Relaxed point defects in Sr3Ag2As3 (C2/c)

Each is one defect in a periodic cell, named by the atoms that it adds and removes. Nearby atoms may have rearranged, and its site needn't be the most stable one. Unless it was free, the lattice is the bulk crystal's, which may come from another functional.

One Sr vacancy (Ag12As18Sr17), relaxed in r2SCAN:
47
Lattice="4.4246 0 -8.3509 13.3703 0 0.0521 -6.6852 -11.5623 -0.0261" pbc="T T T"
Sr 3.37 -5.682 -8.35
Sr 5.419 -9.749 -8.32
Sr 14.453 -1.931 -8.31
Sr 10.047 -1.777 -8.313
Ag -1.06 -10.878 -6.402
Ag 1.101 -7.192 -6.407
Ag 7.813 -10.917 -6.255
As 7.814 -8.339 -6.271
As 1.094 -4.544 -6.309
As 7.771 -0.7 -6.274
As 3.358 -0.638 -6.298
As -1.205 -8.323 -6.219
As 3.369 -8.332 -6.213
Ag 5.573 -7.055 -6.226
As 5.518 -4.482 -6.21
As 10.009 -4.547 -6.242
Ag 7.786 -3.259 -6.214
Ag 12.226 -3.245 -6.229
As 12.25 -0.656 -6.199
Sr 1.144 -9.727 -4.242
Sr 5.555 -9.635 -4.162
Sr -1.095 -5.831 -4.187
Sr 3.221 -5.686 -4.155
Sr 1.204 -2.022 -4.195
Sr 5.52 -1.878 -4.164
Sr 9.936 -1.813 -4.151
Sr 9.966 -9.543 -4.083
Sr 7.859 -5.895 -4.147
As -1.055 -10.948 -2.158
As 3.295 -10.932 -2.053
As 7.741 -10.938 -2.112
Ag 3.297 -8.354 -2.069
As 1.066 -7.07 -2.053
As 5.545 -7.053 -2.1
Ag 5.569 -4.463 -2.069
Ag 10.008 -4.449 -2.085
As 7.786 -3.161 -2.057
As 12.277 -3.227 -2.088
Ag 12.222 -0.653 -2.073
Ag -1.2 -8.393 -1.975
As 10.023 -7.008 -2.025
As 3.33 -3.164 -2.042
Ag 3.324 -0.516 -1.944
Sr 5.69 -9.521 -0.005
Sr 7.747 -5.931 0.014
Sr 3.342 -5.777 0.011
Sr 1.055 -2.026 -0.001
